Relaxed surfaces of BaNi2F6 (Pnma)

Miller indices refer to the conventional cell with roughly a = 11.3 Å, b = 7.8 Å, c = 5.6 Å. A slab's termination, or an adsorbate's site, needn't be the most stable one. Unless it was free, the lattice is the bulk crystal's, which may come from another functional.

A (100) slab (4 Ba, 24 F and 8 Ni atoms), relaxed in r2SCAN+U:
36
Lattice="5.7503 0 0 0 7.9631 0 0 0 25.908" pbc="T T F"
F 3.567 4.126 8.136
F 3.569 7.816 8.136
F 5.739 5.972 8.656
F 5.152 1.991 8.827
Ni 5.306 -0.001 8.854
Ni 5.306 3.984 8.852
Ba 2.634 5.972 9.649
F 1.217 0.219 9.897
F 1.217 3.762 9.897
Ba 3.093 1.991 10.606
F 4.483 4.259 10.657
F 4.483 7.686 10.658
F 5.745 1.991 11.736
F 0.786 5.972 11.662
Ni 0.37 3.998 11.795
Ni 0.37 7.947 11.796
F 2.232 0.279 12.443
F 2.233 3.702 12.442
F 5.108 4.261 13.465
F 5.108 7.684 13.466
Ni 3.246 0.016 14.113
Ni 3.246 3.966 14.112
F 3.662 1.991 14.246
F 2.87 5.972 14.172
F 1.607 3.704 15.25
F 1.608 0.277 15.251
Ba 0.218 5.972 15.302
F 4.092 4.201 16.011
F 4.092 7.744 16.011
Ba 5.509 1.991 16.259
Ni 2.431 0.002 17.056
Ni 2.43 3.981 17.054
F 2.277 5.973 17.081
F 2.863 1.991 17.252
F 0.692 0.145 17.772
F 0.693 3.835 17.772
